Relaxed surfaces of Ti2Zr3Si3 (Fmm2)

Miller indices refer to the conventional cell with roughly a = 9.5 Å, b = 9.5 Å, c = 12.6 Å. A slab's termination, or an adsorbate's site, needn't be the most stable one. Unless it was free, the lattice is the bulk crystal's, which may come from another functional.

A (001) slab (12 Si, 8 Ti and 12 Zr atoms, net moment 8.6 μB), relaxed in r2SCAN with the first 10 atoms held:
32
Lattice="6.7475 0 0 -0.0284 6.7474 0 0 0 26.2106" pbc="T T F"
Zr 1.143 1.148 12.443
Zr 4.51 2.228 12.365
Zr 2.209 4.52 12.365
Zr 5.576 5.599 12.443
Si 3.374 0 13.768
Si -0.014 3.374 13.768
Zr 5.603 1.139 14.991
Ti 2.224 2.234 15.027
Ti 4.495 4.514 15.027
Zr 1.116 5.608 14.991
Si 3.374 0 7.868
Si -0.014 3.374 7.868
Zr 4.544 2.194 8.689
Zr 2.175 4.553 8.689
Ti 1.171 1.176 8.798
Ti 5.548 5.571 8.798
Si 5.894 0.85 10.533
Si 2.485 2.495 10.538
Si 4.234 4.252 10.538
Si 0.825 5.898 10.533
Ti 3.374 0 10.564
Ti -0.014 3.374 10.564
Ti 3.374 0 16.787
Si 0.878 0.882 16.807
Si 4.208 2.529 16.761
Ti -0.014 3.374 16.787
Si 2.511 4.219 16.761
Si 5.841 5.866 16.807
Zr 5.558 1.185 18.587
Zr 2.227 2.236 18.624
Zr 4.492 4.511 18.624
Zr 1.161 5.563 18.587

A (001) slab (12 Si, 8 Ti and 12 Zr atoms, net moment 5 μB), relaxed in r2SCAN with the first 10 atoms held:
32
Lattice="6.7475 0 0 -0.0284 6.7474 0 0 0 27.5351" pbc="T T F"
Zr 1.143 1.148 12.443
Zr 4.51 2.228 12.365
Zr 2.209 4.52 12.365
Zr 5.576 5.599 12.443
Si 3.374 0 13.768
Si -0.014 3.374 13.768
Zr 5.603 1.139 14.991
Ti 2.224 2.234 15.027
Ti 4.495 4.514 15.027
Zr 1.116 5.608 14.991
Si 3.374 0 7.84
Zr 4.572 2.2 8.709
Zr 2.148 4.547 8.709
Ti 1.223 1.064 8.849
Ti 5.496 5.684 8.849
Si 5.899 0.862 10.54
Si 2.493 2.487 10.514
Ti -0.014 3.374 10.478
Si 4.226 4.26 10.514
Si 0.82 5.885 10.54
Ti 3.374 0 10.563
Ti 3.374 0 16.737
Si 0.867 0.893 16.797
Si 4.219 2.536 16.765
Ti -0.014 3.374 16.762
Si 2.5 4.211 16.765
Si 5.852 5.855 16.797
Zr 5.541 1.17 18.604
Zr 2.213 2.199 18.633
Zr 4.506 4.548 18.633
Zr 1.178 5.578 18.604
Si -0.014 3.374 19.53

A (101) slab (18 Si, 12 Ti and 18 Zr atoms, net moment 17.7 μB), relaxed in r2SCAN with the first 16 atoms held:
48
Lattice="7.8709 0 0 0 9.5624 0 0 0 25.8002" pbc="T T F"
Zr 1.296 4.781 11.291
Zr 4.305 3.167 11.542
Zr 4.305 6.396 11.542
Si 6.509 4.781 11.637
Zr 0.376 0 12.502
Si 5.732 1.203 12.626
Si 5.732 8.359 12.626
Si 1.891 2.391 12.698
Si 1.891 7.172 12.698
Ti 3.36 0 12.845
Si 4.987 4.781 13.641
Zr 7.204 3.157 13.745
Zr 7.204 6.405 13.745
Ti 2.427 4.781 14.074
Ti 4.275 2.391 14.509
Ti 4.275 7.172 14.509
Zr 4.179 0 7.716
Si 1.432 0 7.818
Zr 7.13 1.601 7.844
Zr 7.13 7.962 7.844
Si 0.728 3.611 8.789
Si 0.728 5.951 8.789
Zr 3.292 4.781 8.853
Si 4.853 2.404 8.999
Si 4.853 7.159 8.999
Ti 6.252 4.781 9.192
Zr 2.227 1.673 9.844
Zr 2.227 7.89 9.844
Si 0.035 0 9.863
Ti 5.331 0 10.239
Ti 7.161 2.384 10.699
Ti 7.161 7.179 10.699
Zr 6.28 0 15.068
Si 3.623 0 15.383
Zr 1.423 1.615 15.378
Zr 1.423 7.947 15.378
Ti 0.459 4.781 16.242
Zr 5.309 4.781 16.227
Si 6.812 2.435 16.407
Si 6.812 7.128 16.407
Si 2.869 3.587 16.505
Si 2.869 5.976 16.505
Zr 4.385 1.572 17.425
Zr 4.385 7.99 17.425
Ti 7.368 0 17.625
Si 2.116 0 17.667
Ti 1.083 2.428 18.052
Ti 1.083 7.134 18.052

A (112) slab (30 Si, 20 Ti and 30 Zr atoms, net moment 23.7 μB), relaxed in r2SCAN with the first 24 atoms held:
80
Lattice="6.7475 0 0 0.0568 18.4184 0 0 0 25.4065" pbc="T T F"
Zr 5.604 2.129 11.018
Si 0.916 8.546 11.01
Zr 1.179 11.283 10.962
Si 5.952 17.772 10.965
Si 4.24 7.335 12.106
Zr 2.272 13.868 12.146
Si 2.529 16.59 12.092
Ti 4.523 4.683 12.173
Zr 5.625 9.604 12.522
Zr 1.143 0.446 12.581
Ti 6.762 6.699 12.668
Ti 6.79 15.908 12.668
Si 3.374 2.189 12.77
Si 3.402 11.398 12.77
Zr 1.144 3.856 12.891
Ti 5.64 13.091 12.917
Si 2.536 6.091 13.261
Zr 2.244 8.866 13.314
Si 4.304 15.283 13.306
Zr 4.567 18.021 13.258
Zr 5.603 2.187 14.442
Si 5.86 4.909 14.388
Si 0.881 14.072 14.402
Ti 1.164 11.42 14.469
Si 2.471 3.048 7.436
Si 4.321 12.267 7.463
Zr 2.155 0.285 7.66
Ti 4.519 9.549 7.853
Zr 5.633 14.545 8.005
Zr 1.219 5.34 8.07
Ti 0.019 2.502 8.213
Ti 6.734 11.716 8.194
Zr 1.2 8.777 8.327
Si 3.475 16.406 8.322
Si 3.33 7.152 8.385
Ti 5.562 17.992 8.487
Si 4.243 1.832 8.574
Si 2.542 11.093 8.565
Zr 4.454 4.58 8.701
Zr 2.345 13.857 8.697
Si 0.842 0.616 9.84
Zr 5.651 7.145 9.857
Si 5.917 9.867 9.854
Ti 1.185 16.367 9.904
Zr 2.241 2.915 10.218
Ti 3.396 9.181 10.323
Zr 4.553 12.159 10.278
Ti 3.427 18.382 10.321
Si 0.095 13.848 10.426
Si 6.717 4.645 10.462
Ti 2.204 6.284 10.64
Zr 4.583 15.48 10.602
Zr 4.562 7.24 14.837
Zr 2.23 16.417 14.796
Ti 3.375 4.256 15.044
Ti 3.402 13.471 15.048
Si 0.079 8.969 15.062
Si 6.755 18.141 15.096
Ti 2.216 1.379 15.222
Zr 4.498 10.566 15.194
Zr 1.132 6.338 15.53
Si 5.923 12.807 15.511
Si 0.873 3.583 15.571
Zr 5.66 15.581 15.582
Ti 4.387 18.128 16.544
Si 4.209 2.351 16.804
Zr 2.328 8.876 16.8
Si 2.526 11.612 16.832
Zr 5.565 4.659 17.06
Si 3.432 6.295 17.119
Ti 6.745 10.932 17.145
Zr 1.203 13.915 17.071
Si 3.371 15.559 17.113
Ti 6.743 1.7 17.178
Ti 5.5 8.233 17.286
Zr 1.199 17.297 17.456
Zr 2.196 3.925 17.75
Zr 4.631 13.177 17.729
Si 2.449 1.143 17.876
Si 4.317 10.419 17.99

A (011) slab (18 Si, 12 Ti and 18 Zr atoms, net moment 14 μB), relaxed in r2SCAN with the first 16 atoms held:
48
Lattice="7.883 0 0 0 9.5223 0 0 0 25.8789" pbc="T T F"
Zr 6.257 4.761 11.301
Ti 1.476 3.152 11.625
Ti 1.476 6.37 11.625
Si 3.601 4.761 11.733
Zr 5.327 0 12.52
Si 2.888 1.258 12.702
Si 2.888 8.264 12.702
Si 6.907 2.381 12.762
Si 6.907 7.142 12.762
Zr 0.467 0 12.887
Si 2.142 4.761 13.646
Zr 4.404 3.141 13.859
Zr 4.404 6.382 13.859
Zr 7.409 4.761 14.12
Ti 1.405 2.381 14.578
Ti 1.405 7.142 14.578
Zr 1.232 0 7.724
Si 6.342 0 7.885
Ti 4.253 1.567 8.119
Ti 4.253 7.955 8.119
Si 5.778 3.557 8.787
Si 5.778 5.965 8.787
Zr 0.393 4.761 8.994
Si 1.961 2.413 9.084
Zr 3.395 4.761 9.126
Si 1.961 7.109 9.084
Si 5.094 0 9.941
Zr 7.276 1.671 9.939
Zr 7.276 7.851 9.939
Zr 2.414 0 10.299
Ti 4.306 2.38 10.761
Ti 4.306 7.142 10.761
Zr 3.369 0 15.117
Si 0.686 0 15.504
Ti 6.459 1.635 15.493
Ti 6.459 7.887 15.493
Zr 2.416 4.761 16.246
Si 3.999 2.374 16.467
Zr 5.448 4.761 16.499
Si 3.999 7.148 16.467
Si 0.019 3.524 16.563
Si 0.019 5.998 16.563
Zr 1.558 1.57 17.519
Zr 1.558 7.952 17.519
Si 7.169 0 17.585
Zr 4.461 0 17.879
Ti 6.198 2.355 18.137
Ti 6.198 7.167 18.137

A (012) slab (24 Si, 16 Ti and 24 Zr atoms, net moment 19.1 μB), relaxed in r2SCAN with the first 29 atoms held:
64
Lattice="9.5223 0 0 -4.7611 11.4334 0 0 0 25.9032" pbc="T T F"
Ti -3.152 10.451 11.037
Ti 3.152 10.451 11.037
Ti 2.381 1.968 11.177
Ti 7.142 1.968 11.177
Si -2.381 7.761 11.293
Si 2.381 7.761 11.293
Zr 3.141 5.036 11.496
Zr 6.382 5.036 11.496
Si 0 0.986 11.845
Zr 0 9.081 11.891
Zr 0 3.635 12.321
Si -1.258 11.425 12.522
Si 1.258 11.425 12.522
Zr 4.761 7.783 12.742
Zr 4.761 2.353 13.161
Si 4.761 10.408 13.164
Ti -1.609 6.453 13.658
Ti 1.609 6.453 13.658
Ti -2.381 9.403 13.798
Ti 2.381 9.403 13.798
Si 2.381 3.763 13.914
Si 7.142 3.763 13.914
Zr 1.62 1.037 14.117
Zr 7.902 1.037 14.117
Zr 4.761 5.082 14.512
Si 0 8.421 14.466
Zr 0 11.069 14.942
Si 3.503 7.427 15.143
Si 6.019 7.427 15.143
Zr 0 4.439 7.607
Si 0 7.096 7.87
Ti 3.072 2.931 8.628
Ti 6.45 2.931 8.628
Ti -2.328 5.971 8.645
Ti 2.328 5.971 8.645
Si 2.381 0.381 8.888
Si 7.141 0.381 8.888
Si 4.761 4.999 9.046
Zr -1.565 9.046 8.988
Zr 1.565 9.046 8.988
Zr 0 1.562 9.25
Zr 4.761 7.724 9.692
Si -1.222 3.986 9.933
Si 1.222 3.986 9.933
Zr 4.761 0.349 10.044
Si 4.761 2.987 10.586
Zr 0 6.351 10.553
Zr 0 3.726 15.359
Si 0 6.382 15.733
Zr 4.761 9.75 15.704
Ti 3.061 2.439 16.213
Ti 6.462 2.439 16.213
Si -2.405 11.063 16.285
Si 2.405 11.063 16.285
Ti 2.405 5.359 16.47
Ti 7.117 5.359 16.47
Zr -1.624 8.428 16.683
Zr 1.624 8.428 16.683
Zr 0 1.087 17.039
Si 4.761 4.205 17.082
Zr 4.761 6.845 17.466
Si -1.21 3.406 17.827
Si 1.21 3.406 17.827
Zr 0 5.82 18.23

A (102) slab (24 Si, 16 Ti and 24 Zr atoms, net moment 16.3 μB), relaxed in r2SCAN with the first 29 atoms held:
64
Lattice="9.5624 0 0 4.7812 11.3998 0 0 0 25.9233" pbc="T T F"
Zr 3.167 6.418 10.972
Zr 6.396 6.418 10.972
Ti 7.172 9.38 11.142
Ti 11.953 9.38 11.142
Si 2.391 3.757 11.259
Si 7.172 3.757 11.259
Zr 3.157 0.997 11.396
Zr 6.405 0.997 11.396
Si 4.781 8.466 11.794
Ti 9.562 5.094 11.887
Zr 4.781 11.087 12.352
Si 8.359 7.403 12.468
Si 10.765 7.403 12.468
Ti 4.781 3.805 12.735
Si 4.781 6.364 13.178
Zr 9.562 9.817 13.188
Zr 1.615 2.441 13.589
Zr 7.948 2.441 13.589
Ti 2.391 5.403 13.76
Ti 7.172 5.403 13.76
Si 7.172 11.18 13.876
Si 11.953 11.18 13.876
Zr 6.405 8.42 14.013
Zr 12.719 8.42 14.013
Si 9.562 4.489 14.412
Ti 4.781 1.117 14.505
Zr 9.562 7.11 14.97
Si 3.578 3.426 15.086
Si 5.984 3.426 15.086
Ti 9.562 0.448 7.733
Si 9.562 3.029 7.822
Zr 7.872 10.369 8.379
Zr 11.253 10.369 8.379
Ti 2.295 2.013 8.643
Ti 7.268 2.013 8.643
Si 7.21 7.85 8.863
Si 11.915 7.85 8.863
Si 4.781 1.091 9.002
Zr 8.108 5.027 8.961
Zr 11.017 5.027 8.961
Ti 4.781 9.043 9.322
Zr 4.781 3.739 9.739
Si 5.998 11.366 9.912
Si 13.127 11.366 9.912
Ti 9.562 7.787 10.092
Si 9.562 10.34 10.527
Zr 9.562 2.396 10.553
Ti 4.781 11.2 15.315
Zr 4.781 5.768 15.724
Si 9.562 2.389 15.759
Si 7.105 7.056 16.242
Si 12.019 7.056 16.242
Zr 7.906 9.811 16.231
Zr 11.218 9.811 16.231
Ti 2.415 1.416 16.441
Ti 7.148 1.416 16.441
Zr 7.897 4.432 16.616
Zr 11.228 4.432 16.616
Ti 4.781 8.667 16.707
Si 4.781 0.369 17.01
Zr 4.781 2.956 17.444
Si 5.952 10.852 17.694
Si 13.173 10.852 17.694
Zr 9.562 1.847 18.234
